Relaxed structures: C2/m CoGe(001) on P63/mmc Tb(10-10)

2 cells of CoGe(001) on 2 of Tb(10-10), with [010] along [1-210]; the film is strained by −1.8% and −2.5% in the plane and +1.6% along its normal. The learned potential PET-MAD placed the film on the substrate, for up to three pairs of terminations. DFT then relaxed up to 6 Å on each side of the interface, with the rest of the substrate held and the rest of the film rigid, and the same atoms of each slab alone.

The interface (24 Co, 24 Ge and 16 Tb atoms), relaxed in r2SCAN+rVV10:
64
Lattice="3.6361 0 0 0 11.2644 0 0 0 38.4" pbc="T T F"
Tb 1.803 4.223 6.504
Tb 1.803 9.855 6.504
Tb 3.621 1.403 7.591
Tb 3.621 7.035 7.591
Tb 3.629 4.223 9.562
Tb 3.629 9.855 9.562
Tb 1.815 1.405 10.637
Tb 1.815 7.037 10.637
Tb 1.818 9.852 12.682
Tb 1.817 4.212 12.796
Tb 0.002 1.484 13.737
Tb 3.633 6.948 13.799
Tb 0.005 9.745 15.539
Tb 0.011 4.135 16.346
Tb 1.826 1.032 16.931
Tb 1.826 7.339 17.082
Co 1.832 4.882 18.149
Co 0.013 10.367 18.072
Ge 1.833 2.783 19.167
Ge 0.012 8.327 19.245
Ge 0.014 5.537 19.352
Ge 1.832 10.99 19.461
Co 0.014 1.228 19.649
Co 1.831 6.928 19.93
Co 1.832 4.605 20.653
Co 0.014 10.208 20.659
Co 1.833 2.21 21.497
Co 0.014 7.837 21.582
Ge 0.014 3.668 21.7
Ge 1.832 9.269 21.744
Ge 0.015 0.788 22.159
Ge 1.833 6.39 22.252
Co 1.832 4.171 23.103
Co 0.014 9.839 23.104
Ge 1.833 1.96 23.975
Ge 0.015 7.592 23.975
Ge 0.014 4.72 24.465
Ge 1.832 10.352 24.465
Co 0.014 0.536 24.691
Co 1.832 6.168 24.691
Co 1.832 3.781 25.538
Co 0.014 9.414 25.538
Co 1.83 1.397 26.38
Co 0.012 7.029 26.38
Ge 0.014 2.842 26.607
Ge 1.832 8.474 26.607
Ge 1.83 5.584 27.066
Ge 0.012 11.216 27.066
Co 1.831 3.353 27.991
Co 0.013 8.985 27.991
Ge 1.831 1.146 28.796
Ge 0.012 6.778 28.796
Ge 0.013 3.92 29.389
Ge 1.831 9.552 29.389
Co 1.832 5.35 29.476
Co 0.014 10.982 29.476
Co 1.83 2.958 30.506
Co 0.012 8.591 30.506
Co 1.829 0.442 31.096
Co 0.01 6.074 31.096
Ge 0.012 1.806 31.294
Ge 1.83 7.438 31.294
Ge 1.827 4.814 31.87
Ge 0.009 10.447 31.87

The slab of P63/mmc Tb(10-10) alone (16 Tb atoms), relaxed in r2SCAN+rVV10:
16
Lattice="3.6361 0 0 0 11.2644 0 0 0 24" pbc="T T F"
Tb 1.803 4.223 6.794
Tb 1.803 9.855 6.794
Tb 3.621 1.403 7.881
Tb 3.621 7.035 7.881
Tb 3.629 4.223 9.853
Tb 3.629 9.855 9.853
Tb 1.815 1.405 10.927
Tb 1.815 7.037 10.927
Tb 1.815 4.223 13.055
Tb 1.815 9.855 13.055
Tb 3.634 1.407 14.164
Tb 3.634 7.04 14.164
Tb 3.636 4.224 16.048
Tb 3.636 9.856 16.048
Tb 1.817 1.409 17.136
Tb 1.817 7.041 17.136

The strained slab of C2/m CoGe(001) alone (24 Co and 24 Ge atoms), relaxed in r2SCAN+rVV10:
48
Lattice="3.6361 0 0 0 11.2644 0 0 0 26.88" pbc="T T F"
Co 1.838 4.664 6.657
Co 0.02 10.296 6.657
Ge 1.838 2.569 7.464
Ge 0.02 8.201 7.465
Ge 0.02 5.554 7.678
Ge 1.838 11.186 7.679
Co 0.02 1.277 8.309
Co 1.838 6.909 8.309
Co 1.838 4.534 8.98
Co 0.02 10.166 8.98
Co 1.838 2.146 9.896
Co 0.02 7.778 9.896
Ge 0.02 3.592 10.049
Ge 1.838 9.225 10.049
Ge 0.02 0.702 10.599
Ge 1.838 6.334 10.598
Co 1.838 4.129 11.455
Co 0.02 9.761 11.455
Ge 1.839 1.901 12.334
Ge 0.021 7.533 12.334
Ge 0.02 4.661 12.823
Ge 1.838 10.293 12.823
Co 0.019 0.476 13.05
Co 1.837 6.109 13.05
Co 1.838 3.722 13.896
Co 0.02 9.354 13.896
Co 1.836 1.338 14.739
Co 0.018 6.97 14.739
Ge 0.02 2.782 14.966
Ge 1.838 8.415 14.966
Ge 1.836 5.524 15.425
Ge 0.018 11.157 15.425
Co 1.837 3.294 16.349
Co 0.019 8.926 16.349
Ge 1.836 1.087 17.154
Ge 0.018 6.719 17.154
Ge 0.019 3.861 17.748
Ge 1.837 9.493 17.748
Co 1.837 5.291 17.835
Co 0.019 10.923 17.835
Co 1.835 2.899 18.865
Co 0.017 8.531 18.865
Co 1.834 0.382 19.455
Co 0.016 6.015 19.455
Ge 0.018 1.746 19.652
Ge 1.836 7.379 19.652
Ge 1.833 4.755 20.228
Ge 0.015 10.387 20.228

The interface (24 Co, 24 Ge and 16 Tb atoms), relaxed in r2SCAN+rVV10:
64
Lattice="3.6361 0 0 0 11.2644 0 0 0 40.32" pbc="T T F"
Tb 1.803 4.223 7.361
Tb 1.803 9.855 7.361
Tb 3.621 1.403 8.448
Tb 3.621 7.035 8.448
Tb 3.629 4.223 10.42
Tb 3.629 9.855 10.42
Tb 1.815 1.405 11.494
Tb 1.815 7.037 11.494
Tb 1.808 9.87 13.64
Tb 1.806 4.202 13.678
Tb 3.626 1.421 14.597
Tb 3.629 7.015 14.629
Tb 3.624 9.797 16.769
Tb 3.62 4.282 16.895
Tb 1.802 1.265 17.707
Tb 1.81 7.216 17.696
Ge 1.795 4.968 19.337
Co 1.798 9.488 19.279
Co 3.612 3.517 19.431
Ge 3.616 11.021 19.457
Ge 3.619 8.082 19.974
Ge 1.794 2.357 20.259
Co 3.614 5.8 20.643
Co 1.798 0.157 20.881
Ge 1.798 9.209 21.744
Ge 3.614 3.583 21.851
Ge 1.796 6.31 22.079
Ge 3.615 0.664 22.257
Co 3.615 7.75 22.4
Co 1.796 2.096 22.555
Co 3.614 5.426 23.251
Co 1.797 10.99 23.32
Co 1.796 8.622 24.126
Co 3.614 3.052 24.188
Ge 1.796 4.489 24.362
Ge 3.615 10.054 24.395
Ge 1.796 1.582 24.869
Ge 3.614 7.214 24.869
Co 3.615 4.998 25.744
Co 1.797 10.63 25.744
Ge 3.616 2.782 26.619
Ge 1.798 8.415 26.619
Ge 1.797 5.542 27.109
Ge 3.615 11.175 27.109
Co 1.797 1.358 27.336
Co 3.615 6.99 27.336
Co 3.614 4.583 28.183
Co 1.796 10.216 28.183
Co 3.614 2.189 29
Co 1.796 7.821 29
Ge 1.797 3.634 29.28
Ge 3.615 9.266 29.28
Ge 1.797 0.74 29.71
Ge 3.615 6.372 29.71
Co 3.615 4.155 30.644
Co 1.797 9.787 30.644
Ge 3.615 1.855 31.398
Ge 1.797 7.487 31.398
Co 1.796 0.513 32.067
Co 3.614 6.145 32.067
Ge 1.796 4.635 32.248
Ge 3.614 10.267 32.248
Co 3.613 3.482 32.947
Co 1.795 9.114 32.947

The strained slab of C2/m CoGe(001) alone (24 Co and 24 Ge atoms), relaxed in r2SCAN+rVV10:
48
Lattice="3.6361 0 0 0 11.2644 0 0 0 26.88" pbc="T T F"
Co 3.613 3.745 6.708
Co 1.795 9.377 6.708
Ge 1.795 5.144 6.805
Ge 3.613 10.776 6.805
Ge 1.795 2.317 7.216
Ge 3.613 7.949 7.216
Co 1.795 0.173 8.027
Co 3.613 5.805 8.027
Ge 3.613 3.513 9.027
Ge 1.795 9.146 9.027
Ge 3.613 0.685 9.466
Ge 1.795 6.318 9.466
Co 1.795 2.089 9.713
Co 3.613 7.721 9.713
Co 3.613 5.34 10.513
Co 1.795 10.973 10.513
Co 3.613 2.964 11.394
Co 1.795 8.596 11.394
Ge 1.796 4.399 11.602
Ge 3.614 10.031 11.602
Ge 1.795 1.529 12.097
Ge 3.613 7.161 12.097
Co 3.614 4.944 12.972
Co 1.796 10.577 12.972
Ge 3.615 2.729 13.848
Ge 1.797 8.361 13.848
Ge 1.796 5.489 14.337
Ge 3.614 11.121 14.337
Co 1.796 1.305 14.564
Co 3.614 6.937 14.564
Co 3.613 4.53 15.411
Co 1.795 10.162 15.411
Co 3.613 2.136 16.229
Co 1.795 7.768 16.229
Ge 1.796 3.58 16.508
Ge 3.614 9.213 16.508
Ge 1.796 0.686 16.938
Ge 3.614 6.319 16.938
Co 3.614 4.102 17.872
Co 1.796 9.734 17.872
Ge 3.614 1.802 18.626
Ge 1.796 7.434 18.626
Co 1.795 0.46 19.295
Co 3.613 6.092 19.295
Ge 1.795 4.581 19.477
Ge 3.613 10.213 19.477
Co 3.612 3.429 20.175
Co 1.794 9.061 20.175

The interface (24 Co, 24 Ge and 16 Tb atoms), relaxed in r2SCAN+rVV10:
64
Lattice="3.6361 0 0 0 11.2644 0 0 0 40.32" pbc="T T F"
Tb 1.803 4.223 7.199
Tb 1.803 9.855 7.199
Tb 3.621 1.403 8.287
Tb 3.621 7.035 8.287
Tb 3.629 4.223 10.258
Tb 3.629 9.855 10.258
Tb 1.815 1.405 11.332
Tb 1.815 7.037 11.332
Tb 1.807 4.218 13.271
Tb 1.812 9.846 13.533
Tb 3.632 7.099 14.543
Tb 3.632 1.329 14.583
Tb 3.615 4.221 16.059
Tb 3.635 9.848 16.956
Tb 1.812 6.69 17.941
Tb 1.813 1.887 17.954
Ge 0.002 4.495 18.887
Ge 1.819 10.392 19.27
Co 0.002 8.764 19.581
Co 1.82 3.809 20.31
Ge 0.001 2.323 20.382
Co 0.002 6.17 20.636
Ge 1.821 7.714 20.576
Co 1.819 0.947 20.851
Co 1.82 9.732 21.687
Co 0.002 4.031 22.043
Ge 0.001 11.217 21.995
Ge 1.82 5.505 22.063
Ge 0.002 8.41 22.63
Ge 1.82 2.664 22.664
Co 1.82 0.441 23.403
Co 0.002 6.194 23.365
Ge 0.002 3.908 24.379
Ge 1.82 9.544 24.378
Ge 0.002 1.017 24.813
Ge 1.82 6.649 24.813
Co 1.819 2.465 25.04
Co 0.001 8.097 25.04
Co 1.82 0.079 25.886
Co 0.002 5.711 25.886
Co 3.636 3.326 26.728
Co 1.817 8.959 26.728
Ge 1.82 4.771 26.955
Ge 0.002 10.403 26.955
Ge 1.818 1.901 27.444
Ge 0 7.533 27.444
Co 0.002 5.299 28.322
Co 1.82 10.931 28.322
Ge 0.001 3.081 29.168
Ge 1.819 8.713 29.168
Ge 0.002 0.185 29.741
Ge 1.82 5.817 29.741
Co 1.82 1.632 29.864
Co 0.002 7.264 29.864
Co 0 4.843 30.774
Co 1.818 10.475 30.774
Co 3.635 2.454 31.473
Co 1.817 8.086 31.473
Ge 1.819 3.837 32.06
Ge 0 9.469 32.06
Ge 1.815 1.134 32.277
Ge 3.633 6.766 32.277
Co 0 4.678 33.121
Co 1.818 10.31 33.121

The strained slab of C2/m CoGe(001) alone (24 Co and 24 Ge atoms), relaxed in r2SCAN+rVV10:
48
Lattice="3.6361 0 0 0 11.2644 0 0 0 26.88" pbc="T T F"
Ge 0.004 4.579 6.603
Ge 1.822 10.211 6.603
Ge 0.004 2.022 7.171
Ge 1.822 7.654 7.171
Co 1.822 3.377 7.48
Co 0.004 9.009 7.48
Co 1.822 0.831 7.969
Co 0.004 6.463 7.969
Co 0.004 4.109 9.064
Ge 1.822 5.548 9.141
Co 1.822 9.742 9.064
Ge 0.004 11.18 9.141
Ge 1.822 2.684 9.736
Ge 0.004 8.317 9.736
Co 1.822 0.494 10.523
Co 0.004 6.126 10.523
Ge 0.004 3.888 11.468
Ge 1.822 9.52 11.468
Ge 0.004 1.003 11.924
Ge 1.822 6.635 11.924
Co 1.822 2.451 12.15
Co 0.003 8.083 12.15
Co 1.822 0.065 12.997
Co 0.004 5.697 12.997
Co 0.002 3.312 13.839
Co 1.82 8.945 13.839
Ge 1.822 4.757 14.066
Ge 0.004 10.389 14.066
Ge 1.82 1.887 14.555
Ge 0.002 7.519 14.555
Co 0.004 5.285 15.433
Co 1.822 10.918 15.433
Ge 0.003 3.067 16.279
Ge 1.821 8.699 16.279
Ge 0.004 0.171 16.851
Ge 1.822 5.803 16.851
Co 1.822 1.618 16.974
Co 0.004 7.25 16.974
Co 0.002 4.829 17.885
Co 1.82 10.461 17.885
Co 0.001 2.44 18.584
Co 1.819 8.072 18.584
Ge 1.821 3.823 19.171
Ge 0.003 9.456 19.171
Ge 1.817 1.12 19.387
Ge 3.635 6.752 19.387
Co 0.003 4.664 20.232
Co 1.821 10.296 20.232
